Relaxed structures from a DFT study of these cases:
- diethylzinc adsorbed on a full inhibitor layer of (dimethylamino)trimethylsilane (bound by SiMe3(NMe2) → SiC5H14N* + ½ H2; 2.0 per nm²) on bare Mo(110)
- the reaction ZnEt2 → C4H9Zn* + H* (by C-H scission; ZnEt2 = diethylzinc) at a full inhibitor layer of (dimethylamino)trimethylsilane (bound by SiMe3(NMe2) → SiC5H14N* + ½ H2; 2.0 per nm²) on bare Mo(110)
- the reaction ZnEt2 → ZnEt* + Et* (ZnEt2 = diethylzinc) at a full inhibitor layer of (dimethylamino)trimethylsilane (bound by SiMe3(NMe2) → SiC5H14N* + ½ H2; 2.0 per nm²) on bare Mo(110)
- diethylzinc adsorbed on a full inhibitor layer of (dimethylamino)trimethylsilane (bound by SiMe3(NMe2) → SiC5H14N* + ½ H2; 2.0 per nm²), less one molecule per cell, on bare Mo(110)
- the reaction ZnEt2 → ZnEt* + Et* (ZnEt2 = diethylzinc) at a full inhibitor layer of (dimethylamino)trimethylsilane (bound by SiMe3(NMe2) → SiC5H14N* + ½ H2; 2.0 per nm²), less one molecule per cell, on bare Mo(110)

They can include metastable forms and reference structures, such as a clean host or a free molecule. Learned potentials proposed many of the starting structures, and made any amorphous part.

A slab (C19H52Mo88N3Si3Zn), relaxed in r2SCAN+rVV10 with the first 44 atoms held:
166
Lattice="12.9631 0 0 -6.1003 11.8623 0 0 0 27.5" pbc="T T F"
Mo 6.482 0 6
Mo 9.15 0.539 6
Mo 11.819 1.078 6
Mo 1.525 1.618 6
Mo 4.194 2.157 6
Mo 6.863 2.696 6
Mo 9.532 3.235 6
Mo -0.762 3.774 6
Mo 1.906 4.314 6
Mo 4.575 4.853 6
Mo 7.244 5.392 6
Mo -3.05 5.931 6
Mo -0.381 6.47 6
Mo 2.288 7.01 6
Mo 4.957 7.549 6
Mo 7.625 8.088 6
Mo -2.669 8.627 6
Mo 0 9.166 6
Mo 2.669 9.706 6
Mo 5.338 10.245 6
Mo -4.957 10.784 6
Mo -2.288 11.323 6
Mo 0 0 8.223
Mo 2.669 0.539 8.223
Mo 5.338 1.078 8.223
Mo 8.007 1.618 8.223
Mo 10.676 2.157 8.223
Mo 0.381 2.696 8.223
Mo 3.05 3.235 8.223
Mo 5.719 3.774 8.223
Mo 8.388 4.314 8.223
Mo -1.906 4.853 8.223
Mo 0.763 5.392 8.223
Mo 3.431 5.931 8.223
Mo 6.1 6.47 8.223
Mo 8.769 7.01 8.223
Mo -1.525 7.549 8.223
Mo 1.144 8.088 8.223
Mo 3.813 8.627 8.223
Mo 6.482 9.166 8.223
Mo -3.813 9.706 8.223
Mo -1.144 10.245 8.223
Mo 1.525 10.784 8.223
Mo 4.194 11.323 8.223
Mo 6.486 0.001 10.44
Mo 9.55 3.236 10.447
Mo 4.576 4.847 10.446
Mo 7.616 8.104 10.434
Mo -2.691 8.628 10.441
Mo -0.009 9.168 10.442
Mo 5.337 10.224 10.448
Mo 9.149 0.536 10.455
Mo 11.822 1.07 10.466
Mo 1.542 1.621 10.471
Mo 4.193 2.149 10.5
Mo 6.864 2.701 10.457
Mo -0.737 3.794 10.454
Mo 1.909 4.306 10.471
Mo 7.237 5.39 10.46
Mo -3.05 5.93 10.458
Mo -0.389 6.463 10.473
Mo 2.289 7.008 10.484
Mo 4.952 7.544 10.453
Mo 2.679 9.708 10.463
Mo -4.943 10.803 10.484
Mo -2.292 11.318 10.453
Mo 6.09 6.464 12.531
Mo -1.147 10.266 12.54
Mo 5.359 1.092 12.564
Mo 8.078 1.628 12.576
Mo 10.736 2.184 12.57
Mo 0.402 2.65 12.604
Mo 3.126 3.278 12.608
Mo 8.395 4.277 12.588
Mo -1.925 4.887 12.646
Mo 3.44 5.93 12.583
Mo 8.791 6.972 12.613
Mo -1.531 7.626 12.583
Mo 1.135 8.108 12.596
Mo 6.456 9.166 12.575
Mo -3.84 9.665 12.583
Mo 1.476 10.754 12.584
Mo 4.154 11.336 12.648
Mo 6.793 11.825 12.58
Mo 5.793 3.757 12.746
Mo 3.77 8.638 12.735
Mo 2.684 0.521 12.831
Mo 0.751 5.416 12.768
C 2.006 2.236 14.356
C 9.232 5.319 14.364
H 1.537 11.609 14.41
C 2.688 11.605 14.412
H 0.984 2.698 14.549
H 9.082 6.424 14.6
H 2.709 3.067 14.669
H 10.301 5.141 14.699
H 8.97 0.754 14.82
Zn -0.417 6.68 14.758
H -3.364 9.359 14.836
H 1.662 4.708 14.951
H 5.929 8.197 15.05
H -1.321 10.553 15.058
N 3.931 8.898 15.153
H 5.757 9.961 15.166
H -4.927 10.177 15.176
N -3.236 11.443 15.183
N 6.552 3.994 15.272
H 3.906 6.799 15.307
H 12.627 0.247 15.38
H 4.796 0.417 15.422
H 6.855 1.906 15.447
H 4.578 4.705 15.439
H 5.815 5.964 15.393
C -3.871 10.147 15.434
H 5.174 2.444 15.509
H -0.579 3.547 15.544
C 0.832 5.209 15.463
H 2.341 7.561 15.525
C 5.357 9.007 15.525
H 9.745 2.486 15.551
C -1.837 11.349 15.615
Si 8.26 4.478 15.724
H 0.758 9.237 15.699
Si 2.998 10.348 15.746
Si 2.005 1.025 15.766
C 6.191 2.682 15.83
C 5.579 4.974 15.788
C 3.399 7.657 15.752
H -2.566 7.405 16.044
H -1.38 8.676 16.009
C 0.272 0.548 16.242
C -0.056 4.229 16.223
H 1.336 5.882 16.169
C -1.499 7.606 16.184
C 9.252 3.027 16.364
C 1.367 9.762 16.439
H -3.753 9.825 16.48
H 5.502 8.944 16.613
H -0.226 1.408 16.697
H -1.769 11.1 16.684
H -0.832 4.755 16.783
H 3.552 7.636 16.842
H 0.809 10.651 16.753
H 6.224 2.681 16.932
H 5.579 5.022 16.886
H 7.65 6.638 16.855
H 4.806 11.668 16.887
H 8.68 2.319 16.965
H 10.043 3.436 17
H 0.501 3.625 16.95
H -5.824 11.597 16.973
C 8.126 5.699 17.146
H 3.884 1.976 17.151
C 3.909 11.128 17.183
C 2.849 1.674 17.306
H 1.485 9.122 17.316
H 9.143 5.937 17.469
C -1.094 7.29 17.625
H 2.305 2.547 17.676
H 3.23 11.847 17.651
H -0.01 7.331 17.772
H -1.412 6.293 17.938
H 4.182 10.397 17.948
H 7.59 5.298 18.01
H 2.835 0.919 18.097
H -1.537 7.997 18.34

A slab (C19H52Mo88N3Si3Zn), relaxed in r2SCAN+rVV10 with the first 44 atoms held:
166
Lattice="12.9631 0 0 -6.1003 11.8623 0 0 0 27.5" pbc="T T F"
Mo 6.482 0 6
Mo 9.15 0.539 6
Mo 11.819 1.078 6
Mo 1.525 1.618 6
Mo 4.194 2.157 6
Mo 6.863 2.696 6
Mo 9.532 3.235 6
Mo -0.762 3.774 6
Mo 1.906 4.314 6
Mo 4.575 4.853 6
Mo 7.244 5.392 6
Mo -3.05 5.931 6
Mo -0.381 6.47 6
Mo 2.288 7.01 6
Mo 4.957 7.549 6
Mo 7.625 8.088 6
Mo -2.669 8.627 6
Mo 0 9.166 6
Mo 2.669 9.706 6
Mo 5.338 10.245 6
Mo -4.957 10.784 6
Mo -2.288 11.323 6
Mo 0 0 8.223
Mo 2.669 0.539 8.223
Mo 5.338 1.078 8.223
Mo 8.007 1.618 8.223
Mo 10.676 2.157 8.223
Mo 0.381 2.696 8.223
Mo 3.05 3.235 8.223
Mo 5.719 3.774 8.223
Mo 8.388 4.314 8.223
Mo -1.906 4.853 8.223
Mo 0.763 5.392 8.223
Mo 3.431 5.931 8.223
Mo 6.1 6.47 8.223
Mo 8.769 7.01 8.223
Mo -1.525 7.549 8.223
Mo 1.144 8.088 8.223
Mo 3.813 8.627 8.223
Mo 6.482 9.166 8.223
Mo -3.813 9.706 8.223
Mo -1.144 10.245 8.223
Mo 1.525 10.784 8.223
Mo 4.194 11.323 8.223
Mo 9.141 0.537 10.441
Mo 7.615 8.101 10.436
Mo -2.691 8.63 10.443
Mo 5.338 10.218 10.437
Mo 6.493 0.005 10.451
Mo 11.829 1.081 10.452
Mo 1.544 1.624 10.466
Mo 4.192 2.148 10.502
Mo 6.854 2.7 10.454
Mo 9.546 3.232 10.45
Mo -0.739 3.801 10.452
Mo 1.908 4.308 10.471
Mo 4.574 4.845 10.45
Mo 7.233 5.384 10.46
Mo 9.911 5.93 10.458
Mo -0.389 6.467 10.476
Mo 2.29 7.008 10.486
Mo 4.949 7.54 10.451
Mo -0.003 9.176 10.451
Mo 2.674 9.704 10.468
Mo -4.941 10.804 10.481
Mo -2.289 11.319 10.457
Mo 6.085 6.47 12.539
Mo -1.142 10.277 12.542
Mo 5.366 1.084 12.578
Mo 8.067 1.581 12.604
Mo 10.746 2.197 12.565
Mo 0.4 2.658 12.596
Mo 3.121 3.273 12.613
Mo 8.388 4.267 12.574
Mo -1.933 4.89 12.65
Mo 3.434 5.933 12.581
Mo 8.787 6.976 12.612
Mo -1.533 7.631 12.585
Mo 1.136 8.116 12.595
Mo 6.451 9.156 12.565
Mo -3.845 9.666 12.582
Mo 1.533 10.758 12.641
Mo 4.199 11.358 12.565
Mo 6.804 11.832 12.573
Mo 3.758 8.641 12.746
Mo 2.663 0.527 12.829
Mo 5.79 3.753 12.754
Mo 0.745 5.419 12.768
H 9.917 0.098 14.437
C 1.987 2.24 14.365
C 9.19 5.312 14.36
C 2.695 11.677 14.373
H 0.969 2.72 14.538
H 9.036 6.416 14.596
H 2.694 3.061 14.691
H 10.249 5.131 14.715
H 8.347 0.743 14.799
Zn -0.459 6.658 14.759
H -3.453 9.338 14.846
H 1.627 4.704 14.969
H -1.418 10.542 15.051
N 6.448 4.059 15.23
H 5.756 8.311 15.197
N 3.75 8.979 15.18
H -5.019 10.158 15.167
N -3.329 11.429 15.169
H 12.532 0.263 15.317
H 5.809 6.075 15.261
H 5.562 10.068 15.268
H 4.702 0.406 15.418
H 4.515 4.874 15.363
H 3.773 6.883 15.425
C -3.964 10.134 15.431
H 6.626 1.968 15.506
H 9.51 2.366 15.521
H -0.621 3.544 15.534
C 0.796 5.202 15.481
H 2.176 7.607 15.496
H 4.98 2.606 15.565
C 5.154 9.121 15.627
H 0.498 9.273 15.592
C -1.932 11.337 15.608
Si 8.177 4.473 15.695
C 5.527 5.112 15.7
Si 2.732 10.395 15.723
Si 1.917 1.013 15.759
C 3.213 7.744 15.792
C 6.014 2.799 15.86
H -1.523 8.635 15.988
H -2.625 7.295 16.06
C 0.164 0.555 16.191
C -0.101 4.216 16.225
H 1.295 5.868 16.196
C -1.572 7.564 16.181
C 9.113 2.985 16.328
C 1.066 9.846 16.325
H -3.851 9.825 16.481
H -0.334 1.419 16.638
H 0.5 10.755 16.551
H 5.238 9.081 16.722
H -1.87 11.085 16.677
H -0.878 4.738 16.788
H 5.53 5.21 16.795
H 9.969 3.371 16.889
H 0.451 3.601 16.948
H 7.638 6.633 16.867
H 3.288 7.773 16.891
H -5.957 11.602 16.919
H 8.534 2.356 17.006
H 6.064 2.853 16.96
H 4.511 11.633 17.014
C 8.072 5.668 17.143
H 3.791 1.852 17.222
C 3.563 11.14 17.236
C 2.735 1.612 17.335
H 1.142 9.27 17.25
H 9.093 5.856 17.486
C -1.129 7.292 17.62
H 8.991 0.032 17.653
H 2.229 2.512 17.692
H -0.046 7.379 17.749
H 7.507 5.271 17.991
H -1.399 6.288 17.954
H 3.738 10.398 18.02
H 2.647 0.854 18.119
H -1.59 7.991 18.331

A slab (C15H42Mo88N3Si3), relaxed in r2SCAN+rVV10 with the first 44 atoms held:
151
Lattice="12.9631 0 0 -6.1003 11.8623 0 0 0 25" pbc="T T F"
Mo 6.482 0 6
Mo 9.15 0.539 6
Mo 11.819 1.078 6
Mo 1.525 1.618 6
Mo 4.194 2.157 6
Mo 6.863 2.696 6
Mo 9.532 3.235 6
Mo -0.762 3.774 6
Mo 1.906 4.314 6
Mo 4.575 4.853 6
Mo 7.244 5.392 6
Mo -3.05 5.931 6
Mo -0.381 6.47 6
Mo 2.288 7.01 6
Mo 4.957 7.549 6
Mo 7.625 8.088 6
Mo -2.669 8.627 6
Mo 0 9.166 6
Mo 2.669 9.706 6
Mo 5.338 10.245 6
Mo -4.957 10.784 6
Mo -2.288 11.323 6
Mo 0 0 8.223
Mo 2.669 0.539 8.223
Mo 5.338 1.078 8.223
Mo 8.007 1.618 8.223
Mo 10.676 2.157 8.223
Mo 0.381 2.696 8.223
Mo 3.05 3.235 8.223
Mo 5.719 3.774 8.223
Mo 8.388 4.314 8.223
Mo -1.906 4.853 8.223
Mo 0.763 5.392 8.223
Mo 3.431 5.931 8.223
Mo 6.1 6.47 8.223
Mo 8.769 7.01 8.223
Mo -1.525 7.549 8.223
Mo 1.144 8.088 8.223
Mo 3.813 8.627 8.223
Mo 6.482 9.166 8.223
Mo -3.813 9.706 8.223
Mo -1.144 10.245 8.223
Mo 1.525 10.784 8.223
Mo 4.194 11.323 8.223
Mo 9.139 0.537 10.448
Mo -0.756 3.782 10.425
Mo 4.579 4.849 10.449
Mo 7.62 8.103 10.44
Mo -0.007 9.172 10.45
Mo 5.337 10.22 10.444
Mo 6.484 0.002 10.453
Mo 11.827 1.08 10.457
Mo 1.543 1.625 10.468
Mo 4.19 2.149 10.506
Mo 6.855 2.7 10.465
Mo 9.54 3.233 10.457
Mo 1.909 4.309 10.464
Mo 7.238 5.39 10.468
Mo 9.909 5.929 10.455
Mo -0.385 6.46 10.46
Mo 2.305 7.02 10.463
Mo 4.957 7.541 10.457
Mo -2.687 8.627 10.464
Mo 2.675 9.704 10.468
Mo -4.941 10.805 10.483
Mo -2.291 11.323 10.466
Mo 6.091 6.468 12.545
Mo 5.352 1.073 12.58
Mo 8.063 1.582 12.605
Mo 10.734 2.187 12.565
Mo 0.385 2.684 12.616
Mo 3.112 3.288 12.62
Mo 8.399 4.278 12.591
Mo -1.922 4.88 12.633
Mo 0.752 5.423 12.57
Mo 3.42 5.93 12.59
Mo 8.797 6.982 12.626
Mo -1.483 7.6 12.576
Mo 1.134 8.112 12.588
Mo 6.459 9.161 12.571
Mo -3.837 9.672 12.585
Mo -1.148 10.266 12.571
Mo 1.521 10.749 12.63
Mo 4.192 11.363 12.579
Mo 6.812 11.846 12.572
Mo 5.789 3.751 12.742
Mo 3.762 8.629 12.736
Mo 2.645 0.544 12.859
C 1.938 2.389 14.392
C 9.286 5.332 14.365
C 2.647 11.59 14.403
H 3.773 11.822 14.5
H 0.934 2.929 14.555
H 9.128 6.433 14.616
H 2.654 3.203 14.714
H -2.61 5.146 14.696
H 8.326 0.658 14.843
H -3.569 9.444 15.013
H 5.746 8.364 15.211
N 3.699 8.896 15.178
H -5.124 10.285 15.244
H -1.547 10.591 15.185
N -3.421 11.544 15.224
H 12.456 0.365 15.346
N 6.581 4.06 15.27
H 5.954 6.079 15.277
H 5.436 10.102 15.312
H 4.636 0.474 15.443
H 4.654 4.884 15.395
H 3.876 6.815 15.421
H 6.741 1.968 15.55
H 9.564 2.315 15.481
H 2.219 7.398 15.469
H 0.395 9.032 15.457
C -4.079 10.27 15.545
H 5.102 2.618 15.612
C 5.085 9.124 15.647
Si 8.31 4.465 15.71
C 5.667 5.122 15.727
Si 2.597 10.25 15.703
C -2.031 11.437 15.688
Si 1.835 1.155 15.771
C 3.238 7.623 15.778
C 6.139 2.806 15.904
C 0.066 0.751 16.197
C 0.934 9.592 16.224
C 9.254 2.966 16.301
H -0.436 1.67 16.516
H 0.325 10.46 16.492
H -4.006 10.036 16.618
H 5.155 9.066 16.742
H 10.166 3.339 16.778
H 5.672 5.235 16.821
H -1.989 11.259 16.773
H 7.786 6.609 16.908
H 3.295 7.657 16.877
H 0.01 0.031 17.019
H 8.715 2.372 17.042
H 6.192 2.859 17.004
H 1.032 8.974 17.121
H 4.253 11.512 17.125
H 3.679 2.089 17.209
C 8.236 5.648 17.17
C 2.638 1.796 17.339
C 3.314 10.979 17.286
H 9.265 5.843 17.485
H 2.087 2.678 17.678
H 2.593 11.701 17.682
H 7.697 5.244 18.031
H 2.594 1.054 18.142
H 3.475 10.226 18.063

A slab (C19H52Mo88N3Si3Zn), relaxed in r2SCAN+rVV10 with the first 44 atoms held:
166
Lattice="12.9631 0 0 -6.1003 11.8623 0 0 0 27.5" pbc="T T F"
Mo 6.482 0 6
Mo 9.15 0.539 6
Mo 11.819 1.078 6
Mo 1.525 1.618 6
Mo 4.194 2.157 6
Mo 6.863 2.696 6
Mo 9.532 3.235 6
Mo -0.762 3.774 6
Mo 1.906 4.314 6
Mo 4.575 4.853 6
Mo 7.244 5.392 6
Mo -3.05 5.931 6
Mo -0.381 6.47 6
Mo 2.288 7.01 6
Mo 4.957 7.549 6
Mo 7.625 8.088 6
Mo -2.669 8.627 6
Mo 0 9.166 6
Mo 2.669 9.706 6
Mo 5.338 10.245 6
Mo -4.957 10.784 6
Mo -2.288 11.323 6
Mo 0 0 8.223
Mo 2.669 0.539 8.223
Mo 5.338 1.078 8.223
Mo 8.007 1.618 8.223
Mo 10.676 2.157 8.223
Mo 0.381 2.696 8.223
Mo 3.05 3.235 8.223
Mo 5.719 3.774 8.223
Mo 8.388 4.314 8.223
Mo -1.906 4.853 8.223
Mo 0.763 5.392 8.223
Mo 3.431 5.931 8.223
Mo 6.1 6.47 8.223
Mo 8.769 7.01 8.223
Mo -1.525 7.549 8.223
Mo 1.144 8.088 8.223
Mo 3.813 8.627 8.223
Mo 6.482 9.166 8.223
Mo -3.813 9.706 8.223
Mo -1.144 10.245 8.223
Mo 1.525 10.784 8.223
Mo 4.194 11.323 8.223
Mo 9.561 3.225 10.424
Mo -0.751 3.777 10.443
Mo 2.299 7.021 10.449
Mo 4.947 7.56 10.435
Mo -2.296 11.336 10.448
Mo 9.134 0.533 10.463
Mo 11.819 1.064 10.451
Mo 1.534 1.62 10.469
Mo 4.209 2.144 10.467
Mo 6.868 2.701 10.484
Mo 1.904 4.316 10.455
Mo 4.582 4.846 10.463
Mo 7.252 5.375 10.455
Mo -3.048 5.941 10.478
Mo -0.385 6.466 10.458
Mo 7.62 8.083 10.466
Mo -2.669 8.644 10.465
Mo -0.006 9.166 10.462
Mo 2.67 9.721 10.467
Mo 5.338 10.223 10.458
Mo -4.951 10.795 10.453
Mo 0.367 11.847 10.457
Mo 8.012 1.678 12.538
Mo 12.925 0.019 12.561
Mo 5.305 1.043 12.572
Mo 10.672 2.219 12.558
Mo 0.357 2.688 12.606
Mo 3.06 3.266 12.595
Mo 8.362 4.366 12.627
Mo -1.926 4.87 12.625
Mo 0.854 5.374 12.578
Mo 3.497 5.965 12.589
Mo 6.118 6.385 12.551
Mo 8.781 7.056 12.623
Mo 1.164 8.079 12.579
Mo 6.487 9.193 12.587
Mo -3.819 9.702 12.589
Mo -1.132 10.199 12.637
Mo 1.499 10.756 12.636
Mo 4.139 11.376 12.646
Mo 2.602 0.55 12.73
Mo -1.476 7.485 12.737
Mo 3.812 8.606 12.689
Mo 5.675 3.69 12.775
C 7.691 5.83 14.327
C 1.43 3.578 14.368
H 2.559 3.638 14.518
H 6.616 6.235 14.477
C 2.821 11.366 14.544
H -1.893 5.041 14.603
H 1.69 11.499 14.56
C -1.732 6.175 14.669
H 8.294 6.68 14.75
H 1.112 4.57 14.764
H 6.147 8.222 14.799
Zn -2.304 9.088 14.823
H 9.24 0.483 14.937
H 5.788 9.964 14.997
H 5.741 1.438 15.132
H -2.675 6.453 15.15
N 4.102 8.701 15.096
H 7.46 1.856 15.16
N 6.156 3.52 15.248
H 4.401 6.64 15.217
H 6.971 11.553 15.206
N 1.915 0.775 15.328
H 11.669 1.489 15.294
H 0.375 6.316 15.282
C 5.532 8.959 15.346
H 9.449 3.043 15.455
H 4.099 3.284 15.527
H 2.728 7.141 15.506
H -4.554 10.556 15.453
C 6.483 2.118 15.567
H 0.915 8.854 15.586
Si 1.056 2.326 15.711
Si 7.518 4.619 15.735
C -0.627 6.333 15.721
C 3.77 7.397 15.697
C -5.032 11.5 15.728
H -2.356 11.646 15.669
Si 3.096 10.04 15.797
H 3.806 1.527 15.867
H 4.672 4.903 15.858
C 3.197 0.65 16.044
C 4.914 3.851 15.966
C -0.759 2.058 16.059
H -1.22 3.048 16.108
C 9.033 3.665 16.248
H -0.722 7.295 16.226
H 5.796 8.874 16.409
C 1.482 9.322 16.396
H 9.799 4.394 16.531
H -0.676 5.553 16.496
H 6.503 1.947 16.655
H 3.96 7.388 16.782
H 8.462 8.117 16.828
C -2.545 9.073 16.803
H 0.865 10.145 16.771
H -5.223 11.495 16.814
H 12.064 1.579 17.033
H 4.987 3.607 17.034
H 4.929 11.241 17.014
H 3.048 0.535 17.127
H 8.825 3.049 17.128
H 6.174 6.238 17.129
H -3.168 7.012 17.136
H -2.888 10.065 17.106
H 1.604 8.599 17.206
C 6.974 5.514 17.295
C -3.527 8.029 17.322
H -1.566 8.944 17.278
C 4.007 10.725 17.289
C 1.696 2.983 17.354
H 2.748 3.264 17.355
H 1.116 3.877 17.605
H 7.827 6.054 17.707
H 3.36 11.454 17.785
H 4.255 9.954 18.024
H 6.637 4.809 18.059
H 1.54 2.26 18.16
H -3.709 8.107 18.402

A slab (C19H52Mo88N3Si3Zn), relaxed in r2SCAN+rVV10 with the first 44 atoms held:
166
Lattice="12.9631 0 0 -6.1003 11.8623 0 0 0 27.5" pbc="T T F"
Mo 6.482 0 6
Mo 9.15 0.539 6
Mo 11.819 1.078 6
Mo 1.525 1.618 6
Mo 4.194 2.157 6
Mo 6.863 2.696 6
Mo 9.532 3.235 6
Mo -0.762 3.774 6
Mo 1.906 4.314 6
Mo 4.575 4.853 6
Mo 7.244 5.392 6
Mo -3.05 5.931 6
Mo -0.381 6.47 6
Mo 2.288 7.01 6
Mo 4.957 7.549 6
Mo 7.625 8.088 6
Mo -2.669 8.627 6
Mo 0 9.166 6
Mo 2.669 9.706 6
Mo 5.338 10.245 6
Mo -4.957 10.784 6
Mo -2.288 11.323 6
Mo 0 0 8.223
Mo 2.669 0.539 8.223
Mo 5.338 1.078 8.223
Mo 8.007 1.618 8.223
Mo 10.676 2.157 8.223
Mo 0.381 2.696 8.223
Mo 3.05 3.235 8.223
Mo 5.719 3.774 8.223
Mo 8.388 4.314 8.223
Mo -1.906 4.853 8.223
Mo 0.763 5.392 8.223
Mo 3.431 5.931 8.223
Mo 6.1 6.47 8.223
Mo 8.769 7.01 8.223
Mo -1.525 7.549 8.223
Mo 1.144 8.088 8.223
Mo 3.813 8.627 8.223
Mo 6.482 9.166 8.223
Mo -3.813 9.706 8.223
Mo -1.144 10.245 8.223
Mo 1.525 10.784 8.223
Mo 4.194 11.323 8.223
Mo 11.833 1.073 10.445
Mo 9.556 3.223 10.438
Mo -0.754 3.781 10.449
Mo 4.936 7.555 10.425
Mo -4.958 10.787 10.437
Mo -2.289 11.336 10.449
Mo 9.136 0.539 10.455
Mo 1.535 1.624 10.455
Mo 4.225 2.159 10.459
Mo 6.869 2.7 10.489
Mo 1.901 4.312 10.457
Mo 4.576 4.846 10.468
Mo 7.246 5.364 10.459
Mo 9.908 5.936 10.484
Mo -0.392 6.47 10.456
Mo 2.294 7.021 10.456
Mo 7.616 8.076 10.469
Mo -2.672 8.641 10.464
Mo -0.005 9.168 10.464
Mo 2.665 9.718 10.466
Mo 5.341 10.218 10.45
Mo 0.378 11.852 10.471
Mo 0.002 0.027 12.585
Mo 2.668 0.517 12.581
Mo 5.327 1.047 12.586
Mo 8.045 1.631 12.591
Mo 10.699 2.245 12.575
Mo 0.377 2.685 12.634
Mo 3.04 3.246 12.613
Mo 8.326 4.338 12.64
Mo -1.934 4.877 12.628
Mo 0.845 5.366 12.59
Mo 3.488 5.974 12.587
Mo 6.087 6.402 12.557
Mo 8.765 7.051 12.624
Mo 1.153 8.088 12.569
Mo 6.478 9.182 12.565
Mo -3.835 9.699 12.581
Mo -1.161 10.196 12.65
Mo 4.199 11.395 12.552
Mo -1.492 7.501 12.745
Mo 3.797 8.631 12.708
Mo 1.535 10.755 12.667
Mo 5.654 3.682 12.792
C 7.618 5.827 14.308
C 1.35 3.653 14.391
C 2.747 11.562 14.427
H 6.574 6.329 14.455
H 3.876 11.8 14.482
H 2.471 3.582 14.557
H 1.153 4.741 14.637
H -1.925 5.075 14.624
C -1.839 6.214 14.668
H 8.256 6.633 14.76
Zn -2.473 9.176 14.842
H 8.471 0.624 14.903
H -2.814 6.46 15.1
H 5.94 8.435 15.063
N 3.875 8.898 15.138
H 5.573 10.17 15.171
H 12.711 0.298 15.277
H 5.356 1.534 15.278
H 7.107 1.823 15.289
N 5.917 3.575 15.251
H 11.447 2.123 15.434
H 0.221 6.334 15.421
H 4.214 6.852 15.394
H 0.641 8.927 15.388
H -4.959 11.083 15.422
H 2.507 7.308 15.476
C 5.276 9.182 15.525
H 9.196 3.014 15.576
H 4.314 4.933 15.58
C 6.155 2.178 15.672
H 3.909 3.218 15.67
Si 7.307 4.65 15.725
Si 2.756 10.216 15.717
C -0.805 6.482 15.765
C 3.515 7.608 15.763
C 0.596 0.031 15.922
C 4.662 3.962 15.923
Si 0.83 2.779 16.009
N 1.452 1.175 16.141
H -0.876 7.517 16.101
H 3.302 0.162 16.194
C -1.017 2.699 16.219
H -1.434 3.705 16.189
C 1.102 9.514 16.184
C 8.754 3.662 16.333
H 0.423 10.349 16.383
H 9.522 4.379 16.638
H 5.417 9.129 16.613
H -0.973 5.853 16.65
C -3.08 8.942 16.724
C 2.674 0.809 16.825
H 6.151 2.087 16.77
H -3.33 7.879 16.844
H -4.032 9.481 16.797
H 3.59 7.656 16.86
H 7.047 11.491 16.865
H 4.779 3.974 17.014
H 5.908 6.328 16.984
H 3.256 1.692 17.092
H 1.166 8.908 17.092
H 4.421 11.469 17.122
H 11.694 2.259 17.19
H 8.492 3.071 17.215
C 6.78 5.703 17.189
C 3.485 10.934 17.295
C 1.484 3.819 17.432
H 2.568 3.927 17.445
H 1.058 4.824 17.375
H 7.609 6.374 17.435
H -1.824 10.417 17.739
H 2.767 11.652 17.704
H 2.462 0.256 17.752
H -1.242 8.771 17.889
C -2.148 9.379 17.854
H 6.567 5.108 18.08
H 3.66 10.179 18.066
H 1.182 3.383 18.388
H -2.623 9.3 18.839
